Relaxed structures: amorphous In61Hf29Sn10 oxide

A learned potential made each cell by melting and quenching, and DFT then relaxed it at 0 K.

A cell of the glass, with its volume free (Hf11In24O64Sn3), relaxed in r2SCAN+rVV10:
102
Lattice="11.0262 0 0 0 11.0262 0 0 0 11.0262" pbc="T T T"
In 9.181 5.542 0.035
In 8.099 2.515 0.143
In 2.06 9.37 0.202
O 6.21 1.134 0.334
O 0.308 2.038 0.31
In 6.435 7.785 0.537
O 8.859 0.546 0.559
O 4.512 3.063 0.816
O 0.266 10.011 1.145
O 9.411 3.788 1.204
In 5.867 4.707 1.197
O 3.163 6.05 1.199
Sn 1.067 6.249 1.488
O 10.093 6.463 1.788
O 7.915 8.956 1.796
O 2.406 1.65 2.141
O 7.105 3.17 2.067
O 1.142 4.377 2.089
O 7.485 5.989 2.073
O 5.192 8.326 2.12
In 9.405 10.361 2.211
In 3.109 3.738 2.256
In 5.823 1.553 2.425
In 0.398 2.337 2.419
Hf 8.622 4.356 3.002
O 4.776 5.084 3.001
In 3.865 6.982 2.996
O 1.691 7.233 3.118
Hf 8.567 7.483 3.091
O 4.569 0.083 3.173
O 7.501 0.386 3.324
In 6.096 9.732 3.538
O 10.35 0.545 3.57
O 4.451 2.643 3.667
O 10.003 3.165 3.785
O 10.092 8.667 3.896
Sn 3.004 1.268 4.105
O 1.639 2.811 4.234
O 9.248 5.949 4.34
O 7.17 8.078 4.35
O 2.143 10.495 4.336
O 7.537 3.574 4.634
In 0.29 6.977 4.649
In 8.663 1.622 4.654
In 5.387 4.082 4.875
In 0.186 10.197 4.933
O 3.897 7.349 5.07
O 5.321 9.613 5.507
In 3.296 9.365 5.64
In 0.405 3.395 5.742
O 6.253 5.861 5.654
O 3.604 4.579 5.881
O 1.225 5.697 5.944
O 1.3 8.414 5.89
O 10.233 1.669 6.114
In 8.08 5.061 6.226
Hf 6.192 7.852 6.211
O 2.634 1.424 6.28
O 5.177 2.446 6.305
O 7.767 0.951 6.517
O 9.92 4.496 6.714
Hf 3.186 6.303 6.68
O 10.898 10.354 7.007
O 7.597 8.926 7.07
In 3.434 3.113 7.401
O 4.602 7.916 7.555
Hf 9.426 0.658 7.676
Hf 6.426 1.912 7.691
O 1.333 3.676 7.739
O 7.15 3.827 7.66
O 2.924 9.894 7.661
In 1.672 0.554 7.907
In 0.163 5.571 7.925
O 7.194 6.514 8.027
In 0.862 8.633 7.978
O 10.158 7.425 8.075
O 1.96 6.79 8.34
O 4.154 5.369 8.37
Hf 8.383 8.118 8.682
O 5.438 0.403 8.811
O 10.916 1.49 8.797
Sn 6.12 4.994 8.942
Hf 4.486 9.513 8.971
O 8.077 1.57 9.134
O 5.191 3.012 9.105
O 2.663 1.96 9.22
O 9.101 10.071 9.16
O 1.068 10.066 9.476
O 10.524 4.677 9.725
Hf 0.912 3.192 9.797
O 6.406 9.025 9.816
Hf 3.167 6.251 10.117
In 7.346 10.833 10.204
O 3.66 8.252 10.266
Hf 4.365 1.613 10.39
O 2.225 4.511 10.377
In 10.678 0.168 10.55
O 7.333 4.392 10.517
O 8.224 7.26 10.53
O 5.324 6.066 10.633
O 3.635 10.735 10.557
O 1.305 7.332 10.877

A cell of the glass, with its volume free (Hf10In22O61Sn4), relaxed in r2SCAN+rVV10:
97
Lattice="10.9199 0 0 0 10.9199 0 0 0 10.9199" pbc="T T T"
O 6.34 10.845 0.115
In 0.014 3.107 0.351
Hf 5.837 3.668 0.509
O 1.653 0.645 0.593
O 9.918 1.233 0.726
O 7.562 2.663 0.686
Sn 8.974 5.605 0.709
In 7.376 8.846 0.666
O 2.034 3.414 0.829
O 7.131 5.351 1.327
O 2.796 7.322 1.282
O 0.637 9.361 1.604
O 4.684 4.853 1.704
O 3.685 10.172 1.693
O 9.863 4.052 1.887
O 10.217 6.638 1.894
In 5.414 0.344 2.009
O 8.685 9.021 2.29
O 5.269 2.393 2.371
O 6.002 8.93 2.377
In 8.703 2.248 2.491
In 3.319 3.322 2.483
In 4.076 8.153 2.615
Hf 1.978 10.594 2.631
O 7.299 0.774 3.023
Hf 10.433 8.37 3.018
In 6.166 5.211 3.233
O 2.218 1.503 3.332
In 0.072 5.226 3.364
O 1.805 4.198 3.718
O 7.511 3.565 3.784
In 7.413 9.641 3.868
O 0.904 7.137 3.99
O 0.313 10.039 3.993
O 10.092 2.573 4.124
O 2.912 9.278 4.074
O 5.01 0.529 4.261
O 4.781 3.903 4.299
O 3.862 6.77 4.429
Hf 5.999 2.223 4.497
O 6.859 6.469 4.672
In 1.037 2.132 4.928
O 9.6 5.35 4.909
O 9.351 8.169 4.857
In 3.176 4.785 5.218
O 8.516 10.72 5.239
Sn 2.192 7.778 5.388
O 6.151 9.034 5.385
Sn 8.897 3.514 5.475
Hf 10.239 9.904 5.808
In 4.478 10.17 5.757
O 7.558 2.097 5.95
Hf 8.442 6.679 6.029
In 5.347 7.201 6.036
O 2.266 3.149 6.22
O 0.123 0.78 6.292
O 2.749 0.149 6.49
O 5.233 2.401 6.486
O 2.032 5.998 6.549
O 7.851 4.74 6.707
O 3.615 8.427 6.742
O 0.935 8.817 6.666
O 4.676 5.282 6.923
O 10.33 3.451 6.968
In 7.553 0.17 7.057
In 3.473 1.91 7.323
In 6.22 3.856 7.534
O 6.923 7.138 7.468
O 9.083 9.571 7.51
O 9.748 6.697 7.635
O 5.636 10.684 7.68
Hf 2.049 9.921 8.003
In 10.483 1.661 8.075
Sn 3.067 5.287 8.202
In 10.679 4.993 8.301
O 8.453 1.431 8.556
O 3.398 3.435 8.799
O 0.529 10.845 8.938
O 3.27 0.577 9.013
In 9.521 8.253 9.023
O 1.431 5.781 9.303
O 0.826 2.679 9.378
In 6.189 6.612 9.358
O 6.237 4.498 9.537
O 3.985 6.455 9.503
O 3.076 9.025 9.485
In 4.936 10.129 9.57
O 0.503 8.431 9.986
O 9.788 4.556 10.153
Hf 2.671 2.08 10.329
O 5.848 8.384 10.27
O 8.284 7.122 10.417
Hf 2.304 7.397 10.37
In 8.073 0.966 10.509
O 9.011 9.888 10.478
O 4.553 2.253 10.868
Hf 0.093 10.381 10.893

A cell of the glass, with its volume free (Hf10In22O61Sn4), relaxed in r2SCAN+rVV10:
97
Lattice="10.8048 0 0 0 10.8048 0 0 0 10.8048" pbc="T T T"
O 7.626 4.826 0.005
O 5.709 6.847 0.335
Hf 9.146 8.444 0.323
O 5.788 1.158 0.463
O 10.683 4.367 0.515
In 1.099 6.185 0.683
O 3.107 2.411 0.845
O 3.082 5.126 0.81
O 8.033 10.136 0.927
O 0.537 1.284 1.066
O 10.661 9.285 1.243
In 3.906 7.221 1.323
O 8.504 2.339 1.463
Hf 6.852 5.712 1.619
O 8.247 7.194 1.588
O 6.16 3.581 1.651
O 2.99 10.685 1.664
In 9.657 0.315 1.811
In 4.205 3.855 2.226
O 1.999 7.246 2.343
Hf 1.92 1.652 2.553
In 9.722 3.936 2.551
O 5.124 5.84 2.726
O 4.731 8.428 2.837
O 10.699 5.767 2.973
In 0.846 8.95 3.083
In 4.479 10.45 3.084
In 7.095 2.005 3.343
O 7.903 5.153 3.261
O 3.964 1.724 3.37
O 0.383 2.714 3.362
O 0.896 0.197 3.6
O 8.741 0.636 3.591
O 2.722 3.779 3.681
In 9.019 6.942 3.698
O 9.665 8.867 3.81
In 1.798 5.758 3.94
O 6.198 0.058 4.248
O 8.663 3.06 4.41
O 5.866 3.376 4.43
Sn 5.266 7.138 4.358
O 7.179 7.932 4.46
In 8.09 9.862 4.83
In 10.282 1.549 4.874
O 3.649 6.053 4.875
O 1.248 7.867 4.9
O 3.377 10.453 4.885
Hf 3.949 2.823 5.18
Hf 7.487 4.455 5.356
O 8.972 5.905 5.643
O 4.448 8.327 5.802
O 1.371 5.254 5.922
O 6.18 5.996 5.863
Sn 2.391 9.084 5.997
Sn 5.138 10.251 6.087
O 9.03 0.423 6.298
O 5.082 1.433 6.33
O 2.382 2.303 6.486
O 10.486 2.745 6.598
In 0.038 6.702 6.643
In 7.552 7.435 6.747
O 4.556 3.966 6.783
O 9.527 8.254 6.767
O 6.876 9.517 6.754
O 1.021 10.353 6.823
In 3.634 6.024 6.927
O 7.316 3.354 7.051
Sn 1.18 3.851 7.338
O 2.121 7.754 7.529
O 3.586 10.142 7.484
In 8.856 2.041 7.707
In 9.889 9.944 7.809
Hf 5.54 2.611 7.886
Hf 1.993 0.851 8.072
O 10.643 5.175 8.089
O 2.617 4.93 8.384
O 4.685 7.146 8.378
O 7.797 6.336 8.5
O 10.587 0.842 8.785
O 6.995 1.432 8.953
O 3.908 1.753 8.98
O 1.489 2.697 9.073
Hf 3.363 8.606 9.063
In 6.012 5.911 9.346
O 8.515 9.245 9.319
O 8.891 3.071 9.551
O 5.474 3.853 9.604
In 9.32 5.282 9.625
O 2.357 10.454 9.666
In 3.218 3.755 9.96
In 6.846 10.373 10.022
O 4.875 9.67 10.063
In 10.696 2.423 10.357
O 10.333 6.995 10.37
O 2.569 7.599 10.53
Hf 3.845 0.587 10.768
Hf 7.102 2.759 10.79

A cell of the glass, with its volume free (Hf11In22O61Sn3), relaxed in r2SCAN+rVV10:
97
Lattice="10.8297 0 0 0 10.8297 0 0 0 10.8297" pbc="T T T"
O 7.073 2.459 0.016
In 2.059 7.864 0.081
In 7.932 9.23 0.25
O 4.035 4.468 0.267
O 2.896 9.769 0.405
O 0.238 0.128 0.537
O 4.727 1.856 0.489
O 0.121 7.461 0.611
O 7.686 5.376 0.68
In 5.521 6.09 0.765
Sn 3.112 2.774 1.036
O 6.694 7.852 1.53
O 8.158 0.07 1.634
Hf 6.385 1.058 1.555
O 9.295 3.027 1.56
In 0.178 4.179 1.762
O 2.219 6.948 1.966
O 9.295 8.515 2.1
Hf 10.104 10.461 2.07
Sn 8.162 6.523 2.297
O 5.194 10.467 2.286
O 2.137 3.844 2.43
O 2.623 1.302 2.457
O 9.997 5.814 2.511
In 3.105 10.042 2.467
Hf 0.388 7.425 2.736
O 5.15 5.822 2.819
O 1.035 9.426 2.906
In 3.127 5.634 3.247
O 6.829 1.901 3.374
In 6.027 8.882 3.445
O 7.578 4.876 3.479
In 8.615 3.068 3.636
O 10.531 0.788 3.674
O 3.868 8.526 3.692
Hf 1.428 1.946 3.94
O 10.737 3.402 3.912
O 7.601 7.306 4.087
O 1.284 6.06 4.189
O 10.24 8.048 4.572
Hf 6.161 5.651 4.746
O 6.541 10.381 4.853
In 0.43 9.827 5.041
O 1.899 0.492 5.214
O 2.192 3.341 5.222
O 4.028 5.722 5.228
O 5.905 3.733 5.346
Hf 6.425 1.555 5.479
Sn 0.592 4.655 5.506
O 5.716 7.711 5.487
O 9.512 5.222 5.608
Hf 3.686 7.866 5.633
Hf 8.953 7.115 5.733
O 8.368 2.375 5.76
O 4.47 1.694 6.032
O 1.756 8.467 5.998
In 3.99 3.752 6.247
O 4.249 9.625 6.453
O 7.25 5.824 6.577
Hf 6.26 9.377 6.7
O 10.082 10.403 6.653
In 3.075 0.471 6.963
O 8.049 8.414 6.974
O 10.696 3.447 7.08
O 1.536 5.386 7.113
O 6.838 0.394 7.195
In 8.289 3.989 7.177
In 10.114 1.489 7.264
O 10.237 7.185 7.523
O 3.492 7.233 7.593
Hf 1.437 7.388 7.673
O 1.298 1.351 8.04
O 6.506 2.865 8.079
O 3.531 3.842 8.326
In 9.68 9.149 8.306
In 7.157 6.767 8.533
O 5.979 8.55 8.58
In 1.324 3.553 8.678
O 3.565 0.119 8.932
O 9.072 2.406 8.908
O 8.615 5.126 8.951
O 1.031 8.982 8.981
In 7.375 1.06 9.092
In 3.741 5.859 9.114
O 5.785 5.476 9.469
O 1.661 6.282 9.495
O 8.84 10.483 9.558
In 5.285 3.297 9.673
In 10.216 6.358 9.839
O 8.606 7.746 9.753
In 1.64 0.24 9.877
In 4.649 9.483 9.923
O 1.812 2.435 10.453
O 10.681 4.38 10.487
Hf 8.635 3.701 10.554
O 4.157 7.43 10.568
O 6.31 10.587 10.572
